Relaxed surfaces of CdIn4Sb4S (I-4)

Miller indices refer to the conventional cell with roughly a = 10.1 Å, c = 6.4 Å. A slab's termination, or an adsorbate's site, needn't be the most stable one. Unless it was free, the lattice is the bulk crystal's, which may come from another functional.

A (312) slab (5 Cd, 20 In, 5 S and 20 Sb atoms), relaxed in r2SCAN+rVV10 with the first 10 atoms held:
50
Lattice="7.8304 0 0 2.6169 18.4541 0 0 0 23.6153" pbc="T T F"
In 3.885 11.006 11.71
In 3.881 0.111 11.812
S 3.915 2.77 11.797
In 1.41 3.659 11.761
Sb 1.321 6.457 11.839
Cd 6.527 7.383 11.797
Sb 6.564 10.166 11.775
Sb 3.901 13.802 11.788
Sb 9.109 17.562 11.786
In 9.102 14.756 11.906
Sb 3.88 13.929 6.786
Sb 4.318 2.91 6.944
Sb 1.534 6.776 6.853
Sb 6.593 10.249 7.028
S 9.152 17.523 7.499
Cd 1.843 4.079 7.611
In 4.309 0.32 7.841
In 6.86 7.539 7.751
In 4.154 11.371 7.894
In 9.458 15.03 7.94
Cd 4.995 14.604 9.319
Sb 7.9 2.833 9.426
In 2.47 7.398 9.412
In 7.89 11.016 9.434
In 0.032 0.044 9.495
In 5.196 3.649 9.525
Sb 5.226 17.417 9.524
Sb 5.113 6.463 9.608
S 2.585 10.145 9.569
Sb 7.69 13.805 9.673
Sb 7.802 2.562 13.956
In 5.185 3.603 14.024
Sb 5.176 6.404 14.05
Sb 5.106 17.515 14.005
In 2.604 7.465 14.106
Sb 2.619 10.249 14.083
In 7.773 11.155 14.141
S 7.84 13.853 14.053
In 5.283 14.689 14.136
Cd 10.21 18.197 14.331
In 1.623 3.994 15.634
In 6.926 7.722 15.721
In 9.488 14.991 15.772
In 4.164 0.204 15.882
Cd 4.453 11.328 15.896
S 1.3 6.464 16.102
Sb 4.055 2.958 16.54
Sb 4.145 14.007 16.613
Sb 6.929 10.32 16.708
Sb 9.11 17.522 16.854

A (120) slab (5 Cd, 20 In, 5 S and 20 Sb atoms), relaxed in r2SCAN+rVV10:
50
Lattice="6.3893 0 0 0 22.6074 0 0 0 23.5684" pbc="T T F"
Sb 4.737 2.31 6.687
Sb 4.729 11.259 6.926
Sb 4.572 20.449 6.922
Sb 4.656 15.685 6.952
S 4.866 6.741 7.562
Cd 5.915 18.131 7.614
In 6.09 0.036 7.693
In 6.023 4.439 7.848
In 5.991 8.971 7.936
In 6.118 13.536 7.872
Cd 3.487 2.166 9.225
In 3.278 11.444 9.374
In 3.327 15.82 9.423
Sb 1.671 18.096 9.396
S 1.714 13.56 9.525
In 3.412 20.32 9.473
Sb 1.81 4.42 9.568
In 3.354 6.721 9.644
Sb 1.805 9.047 9.569
Sb 1.744 22.598 9.612
Sb 4.96 11.391 11.626
Sb 4.81 2.213 11.75
In 0.192 13.706 11.708
In 0.072 18.17 11.696
Cd 0.077 9.043 11.784
Sb 4.81 15.873 11.819
S 4.906 20.347 11.784
In 0.192 4.38 11.86
Sb 4.96 6.694 11.942
In 0.072 22.523 11.872
In 3.354 11.365 13.924
S 1.714 4.526 14.044
Sb 1.805 9.038 14
Sb 1.81 13.666 14.001
Sb 1.744 18.095 13.956
In 3.327 2.266 14.146
In 3.412 20.373 14.096
In 3.278 6.642 14.195
Sb 1.671 22.597 14.173
Cd 3.487 15.92 14.343
In 5.991 9.115 15.633
In 6.118 4.55 15.696
In 6.023 13.647 15.72
In 6.09 18.05 15.875
S 4.866 11.345 16.007
Cd 5.915 22.562 15.954
Sb 4.656 2.401 16.617
Sb 4.729 6.827 16.643
Sb 4.572 20.244 16.646
Sb 4.737 15.776 16.882

A (100) slab (3 Cd, 12 In, 3 S and 12 Sb atoms), relaxed in r2SCAN+rVV10:
30
Lattice="6.3893 0 0 0 10.1103 0 0 0 30.6678" pbc="T T F"
Sb 1.849 6.528 7.961
In 0.008 4.607 8.467
Sb 4.635 2.641 8.967
In 0.5 7.969 9.92
Cd 3.25 4.951 10.024
S 1.567 0.058 10.45
In 6.311 1.975 11.188
Sb 4.624 7.103 11.301
Sb 1.587 4.062 12.179
In 3.037 9.233 12.344
Sb 4.791 1.046 13.338
In 6.257 5.988 13.336
In 3.199 3.137 14.299
Sb 1.531 7.986 14.368
Cd 0.025 0 15.334
S 4.751 5.055 15.334
Sb 1.531 2.125 16.3
In 3.199 6.974 16.369
In 6.257 4.122 17.332
Sb 4.791 9.065 17.33
In 3.037 0.877 18.324
Sb 1.587 6.049 18.488
Sb 4.624 3.007 19.367
In 6.311 8.136 19.479
S 1.567 10.053 20.218
Cd 3.25 5.159 20.644
In 0.5 2.141 20.748
Sb 4.635 7.469 21.701
In 0.008 5.503 22.201
Sb 1.849 3.582 22.707

A (130) slab (8 Cd, 32 In, 8 S and 32 Sb atoms), relaxed in r2SCAN+rVV10:
80
Lattice="6.3893 0 0 0 31.9717 0 0 0 27.1687" pbc="T T F"
Sb 4.416 2.368 7.209
Sb 4.574 6.85 7.556
Sb 1.641 22.542 7.557
Sb 2.414 17.535 7.796
Cd 6.355 0.715 8.002
In 6.268 13.283 8.167
In 5.891 4.528 8.3
In 3.06 20.23 8.424
S 4.685 11.07 8.854
In 5.79 8.853 9.039
In 2.85 24.555 9.031
S 1.621 26.893 9.045
Sb 4.486 15.968 9.08
Sb 1.758 31.472 9.62
In 0.255 17.779 9.701
In 3.314 1.892 9.777
In 2.926 28.877 9.754
Cd 3.2 6.439 10.003
Cd 0.347 22.464 10.068
Sb 1.572 4.102 10.167
Sb 5.177 20.157 10.224
Sb 1.646 8.679 10.7
In 3.145 11.103 10.847
Sb 4.976 24.522 10.802
Sb 1.409 13.313 10.934
In 0.176 26.754 11.217
In 3.164 15.452 11.505
Sb 4.96 29.044 11.578
In 6.35 31.497 11.836
S 4.773 1.631 11.995
S 1.728 17.637 11.977
In 6.297 3.816 12.43
In 3.332 19.749 12.358
Sb 4.673 6.109 12.455
Sb 1.713 22.054 12.504
In 0.03 8.265 12.962
Sb 4.784 10.557 13.134
In 3.403 24.18 13.13
Cd 0.068 12.804 13.313
Sb 1.751 26.427 13.498
Sb 4.946 15.136 13.671
Cd 3.263 28.759 13.856
In 0.209 17.383 14.039
Sb 1.589 31.006 14.035
In 3.225 1.327 14.207
Sb 1.478 3.482 14.714
In 3.103 5.775 14.739
Sb 4.907 19.509 14.665
In 0.137 21.815 14.811
S 1.579 7.96 15.174
S 4.923 23.926 15.191
In 3.155 10.066 15.332
Sb 1.765 12.52 15.59
In 6.359 26.111 15.664
In 3.37 14.809 15.951
Sb 4.603 28.25 16.235
In 6.34 30.46 16.322
Sb 1.782 17.041 16.366
Sb 4.84 0.913 16.469
Sb 1.982 21.406 16.944
Sb 4.767 5.489 17.002
Cd 3.541 19.1 17.101
Cd 0.006 3.152 17.166
In 0.119 7.699 17.391
In 6.121 12.686 17.415
Sb 4.952 10.091 17.549
In 3.449 23.784 17.467
In 2.595 0.739 18.13
S 4.816 14.67 18.124
In 6.045 17.008 18.138
Sb 1.291 25.595 18.089
S 1.491 30.494 18.315
In 6.254 21.334 18.745
In 2.697 5.063 18.869
In 3.073 28.28 19.001
Cd 3.16 8.876 19.167
Sb 5.609 24.029 19.372
Sb 1.38 2.741 19.612
Sb 4.836 19.022 19.612
Sb 1.222 7.224 19.96

A (211) slab (6 Cd, 24 In, 6 S and 24 Sb atoms), relaxed in r2SCAN+rVV10 with the first 24 atoms held:
60
Lattice="11.9567 0 0 5.1214 14.7997 0 0 0 25.4524" pbc="T T F"
In 12.927 3.843 10.706
In 15.487 11.243 10.706
Sb 11.139 1.699 10.881
Sb 13.7 9.099 10.881
Sb 6.801 0.425 11.635
In 8.566 2.598 11.559
Sb 9.361 7.825 11.635
In 11.126 9.997 11.559
In 4.203 1.342 12.117
In 6.763 8.742 12.117
Sb 5.121 6.475 12.349
Sb 7.682 13.875 12.349
Cd 0 0 12.928
Cd 2.561 7.4 12.928
Sb 12.809 5.214 13.154
Sb 15.37 12.614 13.154
In 10.175 6.031 13.637
In 12.736 13.431 13.637
S 8.539 3.946 13.85
S 11.1 11.346 13.85
In 6.091 4.829 14.396
In 8.652 12.229 14.396
Sb 4.304 2.685 14.572
Sb 6.864 10.085 14.572
Sb 4.48 6.653 7.743
Sb 7.089 14.098 7.701
Sb 12.423 5.008 8.201
Sb 14.834 12.494 8.225
In 4.406 0.96 8.477
In 6.399 8.384 8.75
Sb 9.283 8.385 8.755
In 13.945 7.197 8.903
In 16.598 14.568 8.889
Cd 9.832 5.386 9.078
Sb 7.636 3.718 9.162
Sb 10.114 11.127 9.174
Cd 12.778 13.706 9.51
In 7.72 12.473 9.878
In 5.268 4.957 9.97
S 3.474 2.99 10.293
S 5.982 10.41 10.306
In 4.213 10.746 15.107
In 1.688 3.552 15.243
Sb 11.796 1.425 15.364
Sb 14.792 8.371 15.544
In 12.434 9.855 15.699
In 9.179 2.348 15.899
Sb 10.29 7.913 15.855
Sb 7.452 0.079 16.123
Cd 7.499 7.913 16.146
Cd 4.639 0.45 16.174
In 5.829 13.926 16.64
In 13.538 12.347 16.838
In 10.981 5.534 17.149
Sb 6.424 5.604 17.119
Sb 8.439 13.055 17.133
S 16.054 12.179 17.268
S 13.322 4.789 17.433
Sb 8.713 4.121 18.06
In 3.307 6.682 18.16

A (112) slab (4 Cd, 16 In, 4 S and 16 Sb atoms), relaxed in r2SCAN+rVV10 with the first 16 atoms held:
40
Lattice="7.8304 0 0 0 14.2982 0 0 0 25.5521" pbc="T T F"
Sb 2.642 6.405 10.761
In 6.42 10.012 10.819
Cd 0 0 11.354
S 3.915 10.724 11.354
Sb 5.206 0.744 11.907
In 1.339 4.286 12.048
In 2.649 8.655 12.443
Sb 6.49 4.979 12.529
In 3.949 12.793 13.023
Sb 0.019 9.319 13.136
In 5.117 2.863 13.736
Sb 1.338 13.554 13.678
S 2.612 3.575 14.271
Cd 6.527 7.149 14.271
Sb 3.903 7.894 14.824
In 0.036 11.435 14.965
Sb 3.845 9.022 7.379
Sb 3.714 13.66 7.507
In 6.425 13.554 7.997
In 7.144 2.01 8.389
S 5.135 3.505 8.555
Cd 1.496 7.895 8.603
Sb 6.227 7.981 8.825
In 3.003 11.296 8.911
In 3.89 1.397 9.492
Sb 0.216 12.005 9.631
In 5.286 5.592 10.078
Sb 1.363 2.219 10.238
In 1.609 1.468 15.482
Sb 5.173 12.234 15.552
Sb 6.698 2.057 15.929
In 2.546 5.602 16.011
In 3.36 10.215 16.194
Sb 7.819 6.545 16.738
Cd 4.703 0.375 16.861
S 1.137 10.725 17.131
In 6.102 4.439 17.187
In 6.717 9.158 17.604
Sb 2.631 1.663 18.111
Sb 3.572 4.364 18.349
